Relaxed structures: I4/mmm KAgO(101) on P63/mmc MoS2(0001)

2 cells of KAgO(101) on 12 of MoS2(0001), with [010] along [1-210]; the film is strained by −1.5% and −2.5% in the plane and +2.0% along its normal. The learned potential PET-MAD placed the film on the substrate, for up to three pairs of terminations. DFT then relaxed up to 6 Å on each side of the interface, with the rest of the substrate held and the rest of the film rigid, and the same atoms of each slab alone.

The interface (32 Ag, 32 K, 48 Mo, 32 O and 96 S atoms), relaxed in r2SCAN+rVV10:
240
Lattice="-4.7622 -8.2483 0 9.5243 -5.4989 0 0 0 57.6" pbc="T T F"
S 1.586 -10.08 7.226
S 4.761 -10.08 7.226
S -3.176 -7.33 7.226
S -0.001 -7.33 7.226
S 3.174 -7.33 7.226
S 6.348 -7.33 7.226
S -1.589 -4.581 7.226
S 1.586 -4.581 7.226
S 4.761 -4.581 7.226
S 7.936 -4.581 7.226
S -0.001 -1.832 7.226
S 3.174 -1.832 7.226
Mo 4.76 -11.914 8.782
Mo -0.002 -9.164 8.782
Mo 3.173 -9.164 8.782
Mo 6.347 -9.164 8.782
Mo -1.59 -6.415 8.782
Mo 1.585 -6.415 8.782
Mo 4.76 -6.415 8.782
Mo 7.935 -6.415 8.782
Mo -0.002 -3.666 8.782
Mo 3.173 -3.666 8.782
Mo 6.347 -3.666 8.782
Mo 1.585 -0.916 8.782
S 1.585 -10.079 10.337
S 4.76 -10.079 10.337
S -3.177 -7.33 10.337
S -0.002 -7.33 10.337
S 3.173 -7.33 10.337
S 6.347 -7.33 10.337
S -1.589 -4.58 10.337
S 1.585 -4.58 10.337
S 4.76 -4.58 10.337
S 7.935 -4.581 10.337
S -0.002 -1.831 10.337
S 3.173 -1.831 10.337
S 4.762 -11.914 13.387
S 0 -9.165 13.387
S 3.175 -9.165 13.387
S 6.349 -9.165 13.387
S -1.587 -6.415 13.387
S 1.587 -6.415 13.387
S 4.762 -6.415 13.387
S 7.937 -6.415 13.387
S 0 -3.666 13.387
S 3.175 -3.666 13.387
S 6.349 -3.666 13.387
S 1.587 -0.917 13.387
Mo 1.587 -10.081 14.943
Mo 4.762 -10.081 14.943
Mo -3.175 -7.332 14.943
Mo 0 -7.332 14.943
Mo 3.175 -7.332 14.943
Mo 6.349 -7.332 14.943
Mo -1.587 -4.582 14.943
Mo 1.587 -4.582 14.943
Mo 4.762 -4.582 14.943
Mo 7.937 -4.582 14.943
Mo 0 -1.833 14.943
Mo 3.175 -1.833 14.943
S 4.762 -11.914 16.498
S 0 -9.165 16.498
S 3.175 -9.165 16.498
S 6.349 -9.165 16.498
S -1.587 -6.415 16.498
S 1.587 -6.415 16.498
S 4.762 -6.415 16.498
S 7.937 -6.415 16.498
S 0 -3.666 16.498
S 3.175 -3.666 16.498
S 6.349 -3.666 16.498
S 1.587 -0.917 16.498
S 1.587 -10.081 19.588
S 4.762 -10.081 19.588
S -3.175 -7.332 19.588
S 0 -7.332 19.588
S 3.175 -7.332 19.588
S 6.349 -7.332 19.588
S -1.587 -4.582 19.588
S 1.587 -4.582 19.588
S 4.762 -4.582 19.588
S 7.937 -4.582 19.588
S 0 -1.833 19.588
S 3.175 -1.833 19.588
Mo 4.762 -11.914 21.144
Mo 0 -9.165 21.144
Mo 3.175 -9.165 21.144
Mo 6.349 -9.165 21.144
Mo -1.587 -6.415 21.144
Mo 1.587 -6.415 21.144
Mo 4.762 -6.415 21.144
Mo 7.937 -6.415 21.144
Mo 0 -3.666 21.144
Mo 3.175 -3.666 21.144
Mo 6.349 -3.666 21.144
Mo 1.587 -0.917 21.144
S 1.587 -10.081 22.7
S 4.762 -10.081 22.7
S -3.175 -7.332 22.7
S 0 -7.332 22.7
S 3.175 -7.332 22.7
S 6.349 -7.332 22.7
S -1.587 -4.582 22.7
S 1.587 -4.582 22.7
S 4.762 -4.582 22.7
S 7.937 -4.582 22.7
S 0 -1.833 22.7
S 3.175 -1.833 22.7
S 1.58 -11.906 25.767
S 4.758 -11.908 25.77
S -3.173 -9.156 25.78
S -0.001 -9.16 25.779
S 3.166 -9.157 25.769
S 6.358 -9.163 25.763
S -1.59 -6.409 25.773
S 1.583 -6.404 25.777
S 4.768 -6.408 25.766
S 7.941 -6.409 25.764
S -0.001 -3.66 25.778
S 3.173 -3.656 25.781
Mo -1.585 -10.071 27.337
Mo 1.586 -10.083 27.334
Mo 4.762 -10.062 27.316
Mo -3.175 -7.32 27.329
Mo -0.006 -7.327 27.339
Mo 3.177 -7.326 27.319
Mo 6.362 -7.333 27.319
Mo -1.59 -4.578 27.333
Mo 1.584 -4.572 27.335
Mo 4.769 -4.574 27.33
Mo 7.918 -4.579 27.322
Mo -0.007 -1.825 27.329
S 4.734 -11.89 28.852
S 0.002 -9.162 28.899
S 3.177 -9.154 28.883
S 6.348 -9.159 28.886
S -1.588 -6.403 28.895
S 1.59 -6.41 28.888
S 4.789 -6.428 28.855
S 7.932 -6.407 28.89
S -0.005 -3.656 28.892
S 3.175 -3.651 28.884
S 6.348 -3.666 28.899
S 1.582 -0.913 28.884
K -3.452 -7.182 31.447
K 3.559 -5.547 31.443
O 5.895 -5.169 32.046
O -1.218 -6.553 32.17
K 4.302 -9.666 32.678
Ag 7.65 -4.475 32.739
Ag -0.821 -8.416 32.844
Ag 6.268 -7.02 32.768
K 1.914 -2.778 32.751
Ag 0.522 -5.838 32.851
O 4.678 -12.097 33.527
O -0.547 -10.263 33.633
O 6.563 -8.841 33.611
O 2.313 -5.201 33.619
Ag 1.29 -9.662 34.283
Ag 2.702 -7.098 34.31
Ag -1.128 -2.753 34.272
Ag 0.284 -0.218 34.291
K -2.488 -5.733 34.42
K 4.707 -4.394 34.441
O 3.098 -8.988 34.968
O 0.681 -2.095 34.983
K 3.708 -11.348 35.945
K -1.705 -9.718 35.973
K 5.442 -8.339 35.97
K 1.317 -4.46 35.972
O 6.053 -10.717 36.925
O 3.673 -3.843 36.926
K 2.156 -8.461 37.486
K -0.225 -1.588 37.486
Ag -3.116 -7.093 37.643
Ag 4.027 -5.718 37.643
Ag -1.662 -4.6 37.639
Ag 5.481 -3.226 37.639
O 2.53 -10.886 38.358
O -2.713 -8.951 38.37
O 4.43 -7.577 38.37
O 0.149 -4.012 38.358
Ag -0.904 -8.365 39.094
Ag 6.239 -6.99 39.094
Ag 0.543 -5.869 39.09
Ag 7.686 -4.494 39.09
K 4.798 -9.998 39.245
K 2.417 -3.125 39.245
O 0.895 -7.739 39.814
O 8.039 -6.364 39.814
K 1.507 -10.084 40.773
K -3.924 -8.463 40.783
K 3.219 -7.089 40.783
K -0.874 -3.21 40.773
O 3.828 -9.431 41.743
O 1.447 -2.557 41.743
K -0.076 -7.173 42.31
K 7.068 -5.798 42.31
Ag 4.177 -11.304 42.467
Ag 5.631 -8.811 42.463
Ag 1.796 -4.43 42.467
Ag 3.25 -1.938 42.463
O 4.58 -13.162 43.194
O 0.298 -9.598 43.181
O 7.442 -8.223 43.181
O 2.199 -6.288 43.194
Ag -3.135 -7.077 43.918
Ag 4.008 -5.702 43.918
Ag -1.689 -4.581 43.914
Ag 5.455 -3.206 43.914
K 2.566 -8.71 44.069
K 0.185 -1.836 44.069
O -1.336 -6.451 44.637
O 5.807 -5.076 44.637
K 3.385 -12.698 45.622
K -0.716 -8.832 45.554
K 6.427 -7.457 45.554
K 1.004 -5.824 45.622
O 1.641 -8.209 46.566
O -0.74 -1.335 46.566
K -2.348 -5.935 47.152
K 4.795 -4.56 47.152
Ag 1.982 -10.079 47.337
Ag 3.462 -7.558 47.255
Ag -0.399 -3.205 47.337
Ag 1.081 -0.684 47.255
O -1.849 -8.332 47.906
O 5.294 -6.957 47.906
O 2.344 -11.94 48.135
O -0.038 -5.066 48.135
Ag 5.625 -8.798 48.696
K 0.409 -7.521 48.739
K 7.552 -6.147 48.739
Ag 3.244 -1.924 48.696
Ag 4.19 -11.326 48.811
Ag 1.809 -4.453 48.811
O 5.976 -10.648 49.446
O 3.595 -3.774 49.446
K -1.347 -4.74 50.361
K 5.797 -3.365 50.361

The strained slab of I4/mmm KAgO(101) alone (32 Ag, 32 K and 32 O atoms), relaxed in r2SCAN+rVV10:
96
Lattice="-4.7622 -8.2483 0 9.5243 -5.4989 0 0 0 33.6" pbc="T T F"
K -3.441 -6.905 7.254
K 3.702 -5.5 7.252
O -1.237 -6.537 8.12
O 5.907 -5.154 8.12
Ag 0.553 -5.873 8.756
Ag 7.698 -4.493 8.757
K 4.283 -9.65 8.851
Ag -0.895 -8.387 8.871
Ag 6.247 -7.005 8.869
K 1.9 -2.779 8.858
O 4.761 -12.101 9.449
O 2.378 -5.23 9.448
O -0.584 -10.225 9.676
O 6.558 -8.844 9.674
Ag 1.243 -9.609 10.341
Ag 2.724 -7.09 10.257
Ag -1.141 -2.73 10.34
Ag 0.343 -0.213 10.26
K -2.44 -5.741 10.434
K 4.704 -4.373 10.439
O 3.06 -8.955 11.033
O 0.677 -2.079 11.035
K 3.714 -11.352 11.961
K -1.711 -9.706 12.027
K 5.433 -8.332 12.026
K 1.331 -4.48 11.961
O 6.053 -10.716 12.942
O 3.671 -3.842 12.943
K 2.153 -8.455 13.516
K -0.228 -1.581 13.516
Ag -3.119 -7.087 13.673
Ag 4.024 -5.712 13.673
Ag -1.665 -4.594 13.669
Ag 5.478 -3.219 13.669
O 2.527 -10.879 14.388
O -2.716 -8.945 14.4
O 4.427 -7.57 14.4
O 0.146 -4.006 14.388
Ag -0.907 -8.358 15.124
Ag 6.236 -6.984 15.124
Ag 0.54 -5.863 15.12
Ag 7.683 -4.488 15.12
K 4.795 -9.992 15.275
K 2.414 -3.118 15.275
O 0.892 -7.733 15.844
O 8.036 -6.358 15.844
K 1.504 -10.077 16.803
K -3.927 -8.457 16.813
K 3.216 -7.082 16.813
K -0.877 -3.204 16.803
O 3.825 -9.424 17.773
O 1.444 -2.551 17.773
K -0.079 -7.167 18.34
K 7.064 -5.792 18.34
Ag 4.174 -11.297 18.497
Ag 5.628 -8.805 18.493
Ag 1.793 -4.423 18.497
Ag 3.247 -1.931 18.493
O 4.577 -13.155 19.224
O 0.295 -9.591 19.211
O 7.439 -8.216 19.211
O 2.196 -6.282 19.224
Ag -3.138 -7.07 19.948
Ag 4.005 -5.695 19.948
Ag -1.692 -4.574 19.944
Ag 5.452 -3.2 19.944
K 2.563 -8.703 20.099
K 0.182 -1.83 20.099
O -1.339 -6.444 20.667
O 5.804 -5.07 20.667
K -0.719 -8.825 21.584
K 6.424 -7.45 21.584
K 3.382 -12.692 21.652
K 1.001 -5.818 21.652
O 1.638 -8.202 22.596
O -0.743 -1.329 22.596
K -2.351 -5.928 23.182
K 4.792 -4.554 23.182
Ag 3.459 -7.551 23.285
Ag 1.078 -0.678 23.285
Ag 1.979 -10.072 23.367
Ag -0.402 -3.199 23.367
O -1.852 -8.325 23.936
O 5.291 -6.95 23.936
O 2.34 -11.934 24.165
O -0.041 -5.06 24.165
Ag 5.622 -8.791 24.726
Ag 3.241 -1.918 24.726
Ag 4.187 -11.32 24.841
K 0.406 -7.515 24.768
K 7.549 -6.14 24.768
Ag 1.806 -4.446 24.841
O 5.973 -10.641 25.476
O 3.592 -3.767 25.476
K -1.35 -4.733 26.391
K 5.794 -3.359 26.391
